Relaxed surfaces of Sc2Ti2O7 (Fd-3m)

Miller indices refer to the conventional cell with roughly a = 9.8 Å. A slab's termination, or an adsorbate's site, needn't be the most stable one. Unless it was free, the lattice is the bulk crystal's, which may come from another functional.

A (331) slab (70 O, 20 Sc and 20 Ti atoms), relaxed in r2SCAN with the first 44 atoms held:
110
Lattice="6.9278 0 0 3.4639 15.0987 0 0 0 26.0535" pbc="T T F"
O 1.732 6.395 10.906
Ti 3.464 5.563 11.102
Ti 6.928 5.563 11.102
Sc 5.196 13.112 11.102
Ti 8.66 13.112 11.102
O 5.196 4.73 11.299
O 3.203 11.98 11.638
O 7.189 11.98 11.638
O 5.196 1.987 11.945
O 1.732 2.346 11.861
Sc 3.464 0.795 12.226
Sc 6.928 0.795 12.226
Ti 5.196 8.344 12.226
Sc 8.66 8.344 12.226
O 3.725 9.596 12.2
O 6.666 9.596 12.2
O 3.725 7.092 12.253
O 6.666 7.092 12.253
O 5.196 14.701 12.507
O 8.66 14.342 12.592
O 3.203 4.708 12.815
O 7.189 4.708 12.815
O 5.196 11.958 13.154
Ti 1.732 3.576 13.35
Sc 5.196 3.576 13.35
Ti 3.464 11.125 13.35
Ti 6.928 11.125 13.35
O 8.66 10.293 13.546
O 3.203 2.444 13.885
O 7.189 2.444 13.885
O 5.196 7.909 14.108
O 1.732 7.549 14.193
O 3.725 0.06 14.447
O 6.666 0.06 14.447
Sc 3.464 6.357 14.474
Sc 6.928 6.357 14.474
O 3.203 12.655 14.501
O 7.189 12.655 14.501
Sc 5.196 13.907 14.474
Ti 8.66 13.907 14.474
O 1.732 4.806 14.84
O 5.196 5.165 14.755
O 3.725 10.271 15.062
O 6.666 10.271 15.062
O 3.256 11.109 7.606
O 7.135 11.109 7.606
O 1.732 5.884 7.674
Sc 5.196 12.263 7.708
O 3.539 13.586 7.698
O 6.852 13.586 7.698
Ti 8.66 12.104 7.772
O 1.732 3.24 8.067
O 5.196 3.882 8.178
Sc 3.284 4.619 8.204
Sc 7.108 4.619 8.204
O 5.196 0.539 8.251
O 3.587 8.584 8.323
O 6.804 8.584 8.323
O 1.732 0.592 8.517
Ti 3.51 0.002 8.774
Ti 6.881 0.002 8.774
Sc 1.732 7.431 8.919
Ti 5.196 7.784 8.861
O 3.878 6.324 9.338
O 6.514 6.324 9.338
O 8.66 11.834 9.533
Sc 3.439 10.207 9.646
Sc 6.952 10.207 9.646
O 5.196 11.632 9.572
Ti 1.732 2.44 9.816
O 3.475 1.562 10.044
O 6.917 1.562 10.044
Sc 5.196 2.919 10.092
O 3.071 3.979 10.086
O 7.32 3.979 10.086
O 5.196 8.947 10.235
O 8.66 9.167 10.239
O 3.37 14.148 10.391
O 7.022 14.148 10.391
O 5.196 2.446 15.455
Sc 8.66 9.286 15.548
Ti 3.471 1.555 15.789
Ti 6.92 1.555 15.789
O 1.732 0.689 15.917
Ti 5.196 9.274 15.882
O 3.566 8.127 16.292
O 6.826 8.127 16.292
O 5.196 13.085 16.272
O 8.66 13.371 16.326
Sc 5.196 4.216 16.484
O 3.545 5.633 16.536
O 6.846 5.633 16.536
Sc 3.443 11.887 16.615
Sc 6.949 11.887 16.615
Ti 1.732 4.45 16.743
O 3.12 3.168 16.766
O 7.272 3.168 16.766
O 8.66 10.816 16.828
O 5.196 10.556 17.157
O 3.899 0.582 17.288
O 6.493 0.582 17.288
Sc 5.196 14.484 17.63
Ti 3.336 7.014 17.77
Ti 7.056 7.014 17.77
Ti 8.66 14.28 17.85
O 1.732 5.586 18.208
O 8.66 7.967 18.172
O 3.405 13.379 18.252
O 6.987 13.379 18.252
O 5.196 7.036 18.361

A (211) slab (84 O, 24 Sc and 24 Ti atoms), relaxed in r2SCAN with the first 56 atoms held:
132
Lattice="6.9278 0 0 0 16.9695 0 0 0 26.8992" pbc="T T F"
O 3.725 1.908 11.299
O 6.666 1.908 11.299
O 3.725 6.15 11.299
O 6.666 6.15 11.299
Ti 0 0 11.45
Ti 3.464 0 11.45
Sc 0 8.485 11.45
Sc 3.464 8.485 11.45
O 0.261 10.819 11.601
O 3.203 10.819 11.601
O 0.261 15.062 11.601
O 3.203 15.062 11.601
O 5.196 3.749 12.148
O 5.196 16.476 12.148
O 1.732 3.535 12.45
Sc 1.732 5.656 12.45
Ti 5.196 5.656 12.45
O 1.732 7.778 12.45
Ti 1.732 14.141 12.45
Sc 5.196 14.141 12.45
O 5.196 7.564 12.751
O 5.196 11.807 12.751
O 0.261 0.494 13.299
O 3.203 0.494 13.299
O 0.261 13.221 13.299
O 3.203 13.221 13.299
Sc 0 2.828 13.45
Sc 3.464 2.828 13.45
Ti 0 11.313 13.45
Ti 3.464 11.313 13.45
O 3.725 5.163 13.6
O 6.666 5.163 13.6
O 3.725 9.405 13.6
O 6.666 9.405 13.6
O 1.732 10.819 14.148
O 1.732 15.062 14.148
Ti 1.732 0 14.45
Sc 5.196 0 14.45
O 5.196 2.121 14.45
Sc 1.732 8.485 14.45
Ti 5.196 8.485 14.45
O 5.196 14.848 14.45
O 1.732 1.908 14.751
O 1.732 6.15 14.751
O 3.725 7.564 15.299
O 6.666 7.564 15.299
O 3.725 11.807 15.299
O 6.666 11.807 15.299
Ti 0 5.656 15.449
Ti 3.464 5.656 15.449
Sc 0 14.141 15.449
Sc 3.464 14.141 15.449
O 0.261 3.749 15.6
O 3.203 3.749 15.6
O 0.261 16.476 15.6
O 3.203 16.476 15.6
O 0.786 9.269 6.907
O 3.522 8.375 7.238
O 4.608 1.077 7.372
O 3.285 4.7 7.38
Sc 3.502 2.802 7.737
Ti 1.957 8.232 8.023
Ti 0.271 10.597 8.009
O 1.511 6.375 8.108
O 5.142 14.796 8.2
Ti 5.136 16.609 8.349
O 1.883 1.98 8.526
O 5.564 10.34 8.572
Sc 4.934 8.3 8.722
O 0.603 12.31 8.654
O 1.81 14.981 8.696
O 5.157 6.183 8.795
Sc 1.761 16.966 8.878
Ti 3.278 5.577 8.954
O 1.54 9.932 9.242
Ti 0.07 5.966 9.406
O 3.478 12.059 9.358
O 6.648 16.804 9.375
O 3.793 3.671 9.526
O 0.065 7.867 9.467
Sc 0.129 14.074 9.489
Sc 3.526 14.113 9.54
O 3.775 16.621 9.54
O 6.553 3.843 9.589
O 3.097 7.845 9.584
O 1.735 5.071 10.173
Ti 1.996 11.463 10.233
Sc 1.479 3.067 10.305
Ti 5.227 2.967 10.568
Sc 5.127 11.269 10.632
O 5.328 13.429 10.555
O 5.136 9.205 10.714
O 1.721 0.308 10.843
O 1.653 13.198 10.763
O 5.185 5.348 16.056
O 5.117 9.428 16.136
O 1.672 13.421 16.186
Ti 1.764 2.689 16.331
O 1.864 9.197 16.345
Sc 1.663 11.357 16.268
Sc 4.942 2.589 16.594
O 5.199 0.586 16.726
Ti 5.46 11.163 16.666
O 3.089 1.814 17.31
O 6.56 14.781 17.315
O 0.329 1.985 17.373
O 0.311 6.005 17.359
Sc 0.062 8.513 17.359
Sc 3.593 8.552 17.41
O 3.529 14.759 17.432
O 3.184 5.822 17.524
O 0.014 10.567 17.541
Ti 3.534 16.66 17.494
O 5.004 12.693 17.657
Ti 6.742 0.08 17.945
Sc 5.225 5.66 18.021
O 1.693 16.443 18.105
O 5.274 7.645 18.203
O 4.067 10.316 18.245
Sc 1.47 14.326 18.178
O 2.101 12.286 18.327
O 5.347 3.677 18.373
Ti 1.673 6.017 18.551
O 1.678 7.83 18.699
O 4.975 16.251 18.791
Ti 3.735 12.029 18.89
Ti 5.421 14.394 18.876
Sc 0.038 2.855 19.162
O 6.749 0.957 19.519
O 1.144 4.579 19.527
O 0.058 14.251 19.661
O 4.25 13.357 19.992

A (331) slab (70 O, 20 Sc and 20 Ti atoms), relaxed in r2SCAN with the first 42 atoms held:
110
Lattice="6.9278 0 0 3.4639 15.0987 0 0 0 25.9155" pbc="T T F"
O 1.732 6.395 10.991
Ti 3.464 5.563 11.187
Ti 6.928 5.563 11.187
Sc 5.196 13.112 11.187
Ti 8.66 13.112 11.187
O 5.196 4.73 11.383
O 3.203 11.98 11.723
O 7.189 11.98 11.723
O 1.732 2.346 11.945
O 5.196 1.987 12.03
Sc 3.464 0.795 12.311
Sc 6.928 0.795 12.311
O 3.725 7.092 12.338
O 6.666 7.092 12.338
Ti 5.196 8.344 12.311
Sc 8.66 8.344 12.311
O 3.725 9.596 12.284
O 6.666 9.596 12.284
O 5.196 14.701 12.592
O 8.66 14.342 12.677
O 3.203 4.708 12.9
O 7.189 4.708 12.9
O 5.196 11.958 13.239
Ti 1.732 3.576 13.435
Sc 5.196 3.576 13.435
Ti 3.464 11.125 13.435
Ti 6.928 11.125 13.435
O 8.66 10.293 13.631
O 3.203 2.444 13.97
O 7.189 2.444 13.97
O 5.196 7.909 14.193
O 1.732 7.549 14.278
O 3.725 0.06 14.532
O 6.666 0.06 14.532
Sc 3.464 6.357 14.559
Sc 6.928 6.357 14.559
O 3.203 12.655 14.585
O 7.189 12.655 14.585
Sc 5.196 13.907 14.559
Ti 8.66 13.907 14.559
O 5.196 5.165 14.84
O 1.732 4.806 14.924
O 5.196 6.19 7.366
O 3.466 13.72 7.504
O 6.925 13.72 7.504
O 1.732 5.97 7.798
Ti 8.66 12.312 7.801
O 1.732 3.346 7.983
Sc 5.196 12.583 8.055
Sc 3.482 4.891 8.177
Sc 6.909 4.891 8.177
O 3.118 11.278 8.208
O 7.274 11.278 8.208
O 5.196 3.689 8.256
O 3.564 8.585 8.405
O 6.828 8.585 8.405
O 5.196 0.684 8.567
Ti 5.196 7.533 8.568
Sc 1.732 7.51 8.986
Ti 7.106 14.825 9.019
Ti 10.213 14.825 9.019
O 8.66 13.356 9.336
O 5.196 14.127 9.307
O 3.855 6.396 9.557
O 6.537 6.396 9.557
Ti 1.732 2.751 9.657
O 3.204 1.461 9.756
O 7.188 1.461 9.756
Sc 5.196 2.52 9.774
O 5.196 11.472 9.841
Sc 3.606 9.993 9.854
Sc 6.786 9.993 9.854
O 3.109 4.029 10.081
O 7.283 4.029 10.081
O 5.196 8.716 10.392
O 8.66 9.213 10.434
O 3.296 14.341 10.87
O 7.096 14.341 10.87
O 3.756 10.223 15.165
O 6.635 10.223 15.165
Sc 8.66 9.333 15.493
O 5.196 2.431 15.568
Ti 3.47 1.476 15.739
Ti 6.922 1.476 15.739
Ti 5.196 9.31 15.888
O 1.732 0.676 15.992
O 3.501 8.053 16.402
O 6.891 8.053 16.402
O 5.196 13.052 16.372
O 8.66 13.322 16.437
Sc 5.196 4.109 16.597
Ti 1.732 4.295 16.676
Sc 3.435 11.893 16.727
Sc 6.957 11.893 16.727
O 3.118 3.153 16.799
O 7.274 3.153 16.799
O 8.66 10.747 16.921
O 3.43 5.525 17.133
O 6.962 5.525 17.133
O 3.9 0.571 17.336
O 6.492 0.571 17.336
O 5.196 10.501 17.265
Sc 5.196 14.455 17.723
Ti 3.463 7.143 17.933
Ti 6.929 7.143 17.933
Ti 8.66 14.312 17.908
O 3.418 13.372 18.343
O 6.974 13.372 18.343
O 1.732 7.311 18.631
O 5.196 7.265 18.637

A (110) slab (42 O, 12 Sc and 12 Ti atoms), relaxed in r2SCAN with the first 22 atoms held:
66
Lattice="6.9278 0 0 0 9.7973 0 0 0 23.821" pbc="T T F"
O 0.261 1.225 10.914
O 3.203 1.225 10.914
O 3.725 8.573 10.914
O 6.666 8.573 10.914
Ti 1.732 2.449 11.175
Sc 5.196 2.449 11.175
Sc 1.732 7.348 11.175
Ti 5.196 7.348 11.175
O 0.261 3.674 11.436
O 3.203 3.674 11.436
O 3.725 6.123 11.436
O 6.666 6.123 11.436
Sc 0 0 12.907
Sc 3.464 0 12.907
O 5.196 1.225 12.907
O 1.732 1.594 12.907
O 5.196 4.044 12.907
Ti 0 4.899 12.907
Ti 3.464 4.899 12.907
O 1.732 5.754 12.907
O 5.196 8.203 12.907
O 1.732 8.573 12.907
O 0.034 3.562 7.441
O 3.43 3.562 7.441
O 3.498 6.235 7.441
O 6.894 6.235 7.441
Ti 1.732 2.671 7.758
Ti 5.196 7.126 7.758
Sc 5.196 2.42 7.937
Sc 1.732 7.378 7.937
O 0.464 1.23 8.009
O 2.999 1.23 8.009
O 3.928 8.567 8.009
O 6.463 8.567 8.009
Sc 0 4.899 9.052
Sc 3.464 4.899 9.052
Ti 0 0 9.269
Ti 3.464 0 9.269
O 5.196 0.953 9.402
O 1.732 3.467 9.374
O 5.196 6.33 9.374
O 1.732 8.844 9.402
O 5.196 3.671 9.484
O 1.732 6.126 9.484
O 0.324 3.666 14.382
O 3.14 3.666 14.382
O 3.788 6.131 14.382
O 6.604 6.131 14.382
Sc 5.196 2.65 14.488
Sc 1.732 7.148 14.488
Ti 1.732 2.507 14.904
Ti 5.196 7.29 14.904
O 0.033 1.307 15.138
O 3.431 1.307 15.138
O 3.497 8.491 15.138
O 6.895 8.491 15.138
Sc 0 4.899 16.067
Sc 3.464 4.899 16.067
O 5.196 3.763 16.16
O 1.732 6.034 16.16
Ti 0 0 16.365
Ti 3.464 0 16.365
O 1.732 3.379 16.481
O 5.196 6.418 16.481
O 5.196 0.011 17.07
O 1.732 9.787 17.07

A (100) slab (42 O, 12 Sc and 12 Ti atoms), relaxed in r2SCAN with the first 26 atoms held:
66
Lattice="6.9278 0 0 0 6.9278 0 0 0 29.596" pbc="T T F"
Ti 1.732 1.732 12.349
Sc 5.196 1.732 12.349
Ti 1.732 5.196 12.349
Sc 5.196 5.196 12.349
O 1.732 0 13.204
O 5.196 0 13.573
O 0.261 1.993 13.573
O 3.203 1.993 13.573
O 0.261 4.935 13.573
O 3.203 4.935 13.573
O 5.196 3.464 13.943
Sc 0 0 14.798
Sc 3.464 0 14.798
Ti 0 3.464 14.798
Ti 3.464 3.464 14.798
O 1.732 3.464 15.653
O 1.732 0 16.023
O 3.725 1.993 16.023
O 6.666 1.993 16.023
O 3.725 4.935 16.023
O 6.666 4.935 16.023
O 5.196 0 16.392
Sc 1.732 1.732 17.247
Ti 5.196 1.732 17.247
Sc 1.732 5.196 17.247
Ti 5.196 5.196 17.247
O 3.587 5.577 6.95
O 6.804 5.577 6.95
Sc 1.732 5.273 7.554
Ti 5.196 5.405 7.712
O 3.507 1.904 8.713
O 6.884 1.904 8.713
O 5.196 4.06 8.866
O 1.732 4.015 8.995
O 1.732 6.754 8.959
O 5.196 6.724 9.098
Ti 0.037 0.42 9.546
Ti 3.427 0.42 9.546
Sc 0 3.514 10.008
Sc 3.464 3.514 10.008
O 0.077 5.513 11.063
O 3.387 5.513 11.063
O 0.083 1.356 11.168
O 3.38 1.356 11.168
O 5.196 3.409 11.316
O 1.732 3.428 11.576
O 5.196 3.428 18.02
O 1.732 3.409 18.28
O 3.547 1.356 18.428
O 6.844 1.356 18.428
O 3.541 5.513 18.533
O 6.851 5.513 18.533
Sc 0 3.514 19.588
Sc 3.464 3.514 19.588
Ti 3.501 0.42 20.05
Ti 6.891 0.42 20.05
O 1.732 6.724 20.498
O 5.196 4.015 20.601
O 5.196 6.754 20.637
O 1.732 4.06 20.73
O 0.043 1.904 20.883
O 3.421 1.904 20.883
Ti 1.732 5.405 21.884
Sc 5.196 5.273 22.042
O 0.124 5.577 22.646
O 3.34 5.577 22.646
